Relaxed structures: Al0.1875Ga0.8125As0.1875P0.8125/GaAs0.75P0.25 on AlP(110)

Each layer is strained to the substrate's lattice, and an alloy is one quasirandom cell.

Bulk Al0.1875Ga0.8125As0.1875P0.8125, strained in its (110) plane (3 Al, 3 As, 13 Ga and 13 P atoms), relaxed in r2SCAN+rVV10:
32
Lattice="7.7259 0 0 0 10.926 0 0 0 7.7644" pbc="T T T"
Ga 3.9 0.033 0.97
Al 7.684 0.048 0.974
As 1.919 4.084 0.978
P 5.802 4.082 0.979
Ga 3.902 5.462 1.017
Al 7.681 5.504 0.974
As 1.922 9.567 0.98
P 5.8 9.569 0.979
P 3.878 1.362 2.926
P 7.713 1.363 2.926
Ga 5.801 2.733 2.924
P 3.877 6.828 2.929
P 7.714 6.83 2.927
Ga 5.795 8.207 2.924
Ga 1.928 2.688 2.956
Ga 1.934 8.162 2.957
Ga 7.719 0 4.844
P 1.925 4.087 4.845
P 5.801 4.085 4.846
Ga 3.872 5.418 4.808
Ga 7.716 5.458 4.849
P 1.927 9.571 4.844
P 5.8 9.571 4.846
Ga 3.872 10.918 4.851
Ga 1.937 2.698 6.749
Ga 1.892 8.198 6.749
P 3.878 1.361 6.777
P 7.714 1.365 6.775
Al 5.794 2.742 6.784
As 3.876 6.823 6.779
P 7.71 6.829 6.779
Ga 5.832 8.244 6.784

Bulk GaAs0.75P0.25, strained in its (110) plane (12 As, 16 Ga and 4 P atoms), relaxed in r2SCAN+rVV10:
32
Lattice="7.7259 0 0 0 10.926 0 0 0 8.0264" pbc="T T T"
Ga 3.871 0.053 0.949
Ga 7.722 5.505 0.949
Ga 7.719 0.014 0.995
As 1.938 4.094 0.981
As 5.788 4.088 0.985
Ga 3.867 5.514 0.954
As 1.941 9.532 0.981
As 5.785 9.531 0.98
As 3.872 1.358 3.016
As 7.717 1.363 3.017
Ga 1.934 2.771 3.011
As 3.87 6.794 3.017
As 7.719 6.798 3.018
Ga 1.939 8.21 3.017
Ga 5.786 8.221 3.01
Ga 5.791 2.807 3.059
Ga 0.001 0.004 5.025
As 1.937 4.095 5.038
P 5.787 4.096 5.041
As 1.942 9.531 5.039
As 5.785 9.532 5.039
Ga 3.863 0.044 5.07
Ga 3.904 5.477 5.064
Ga 7.682 5.467 5.071
P 3.872 1.366 7.016
As 7.718 1.363 7.017
Ga 1.974 2.714 7.021
Ga 5.753 2.751 6.98
P 3.87 6.804 7.014
P 7.719 6.804 7.015
Ga 1.931 8.127 7.015
Ga 5.794 8.136 7.022

A superlattice of the two layers (6 Al, 30 As, 58 Ga and 34 P atoms), relaxed in r2SCAN:
128
Lattice="7.7259 0 0 0 10.926 0 0 0 31.5816" pbc="T T T"
Ga 3.908 0.017 0.957
As 1.933 4.104 0.974
P 5.787 4.099 0.958
Ga 3.906 5.493 0.968
Al 7.677 5.49 0.963
As 1.937 9.533 0.955
P 5.783 9.528 0.982
Al 7.675 10.905 1.004
P 3.875 1.351 2.908
P 7.712 1.352 2.913
Ga 1.93 2.682 2.938
Ga 5.795 2.725 2.892
P 3.875 6.819 2.911
P 7.712 6.821 2.915
Ga 1.935 8.152 2.948
Ga 5.789 8.192 2.929
Ga 7.716 -0.001 4.839
P 1.921 4.072 4.833
P 5.8 4.07 4.824
Ga 3.869 5.402 4.786
Ga 7.714 5.446 4.835
P 1.923 9.566 4.833
P 5.8 9.567 4.84
Ga 3.87 10.912 4.839
Ga 1.935 2.689 6.741
Ga 1.889 8.191 6.736
P 3.877 1.354 6.766
P 7.712 1.359 6.771
Al 5.792 2.734 6.769
As 3.874 6.813 6.758
P 7.708 6.819 6.765
Ga 5.83 8.234 6.771
Ga 3.901 0.026 8.724
Al 7.683 0.039 8.729
As 1.919 4.078 8.731
P 5.802 4.076 8.726
Al 7.68 5.496 8.725
As 1.921 9.558 8.735
P 5.8 9.561 8.728
Ga 3.903 5.455 8.765
P 3.879 1.355 10.678
P 7.711 1.356 10.678
Ga 1.927 2.679 10.708
Ga 5.801 2.73 10.673
P 3.879 6.817 10.681
P 7.712 6.82 10.679
Ga 1.934 8.149 10.71
Ga 5.796 8.199 10.668
P 1.924 4.079 12.594
P 5.803 4.076 12.601
Ga 3.868 5.407 12.563
Ga 7.721 5.447 12.601
P 1.926 9.561 12.594
P 5.802 9.562 12.587
Ga 3.868 10.905 12.601
Ga 7.723 10.915 12.593
P 0.004 1.355 14.516
P 3.86 1.358 14.519
Ga 1.93 2.702 14.502
Al 5.798 2.694 14.513
P 0.003 6.823 14.524
As 3.861 6.823 14.53
Ga 1.888 8.211 14.513
Ga 5.838 8.203 14.498
Ga 0 0.081 16.496
Ga 3.865 0.068 16.49
As 1.921 4.073 16.511
As 5.807 4.064 16.532
Ga 3.867 5.474 16.536
Ga 7.724 5.519 16.489
As 1.925 9.569 16.53
As 5.803 9.57 16.506
Ga 5.791 8.233 18.532
As 3.875 1.371 18.561
As 7.716 1.374 18.557
Ga 1.932 2.777 18.557
Ga 5.797 2.818 18.62
As 3.871 6.801 18.564
As 7.72 6.806 18.557
Ga 1.937 8.218 18.551
Ga 0.002 0.004 20.557
Ga 3.864 0.052 20.611
As 1.939 4.108 20.579
P 5.787 4.113 20.593
Ga 3.905 5.494 20.617
Ga 7.684 5.479 20.615
As 1.945 9.536 20.577
As 5.784 9.536 20.572
As 7.718 1.366 22.55
Ga 5.755 2.759 22.523
P 3.873 1.375 22.556
Ga 1.973 2.721 22.559
P 3.871 6.817 22.565
P 7.72 6.815 22.559
Ga 1.932 8.138 22.558
Ga 5.796 8.148 22.563
Ga 3.872 0.062 24.516
As 1.938 4.102 24.547
Ga 3.869 5.521 24.524
Ga 7.722 5.514 24.517
As 1.942 9.545 24.546
Ga 7.719 0.023 24.561
As 5.79 4.094 24.556
As 5.786 9.539 24.552
As 3.871 1.367 26.584
As 7.719 1.372 26.584
Ga 1.936 2.782 26.578
Ga 5.791 2.812 26.63
As 3.868 6.803 26.585
As 7.721 6.809 26.585
Ga 1.941 8.223 26.582
Ga 5.785 8.228 26.585
Ga 7.724 0.018 28.595
Ga 3.867 0.059 28.641
As 1.938 4.102 28.609
P 5.787 4.107 28.608
Ga 3.908 5.489 28.634
Ga 7.679 5.479 28.638
As 1.943 9.541 28.608
As 5.784 9.543 28.617
P 3.891 1.372 30.594
As 7.701 1.368 30.597
Ga 1.977 2.707 30.585
Ga 5.753 2.795 30.567
P 3.887 6.804 30.589
P 7.702 6.808 30.589
Ga 1.937 8.112 30.571
Ga 5.79 8.176 30.625
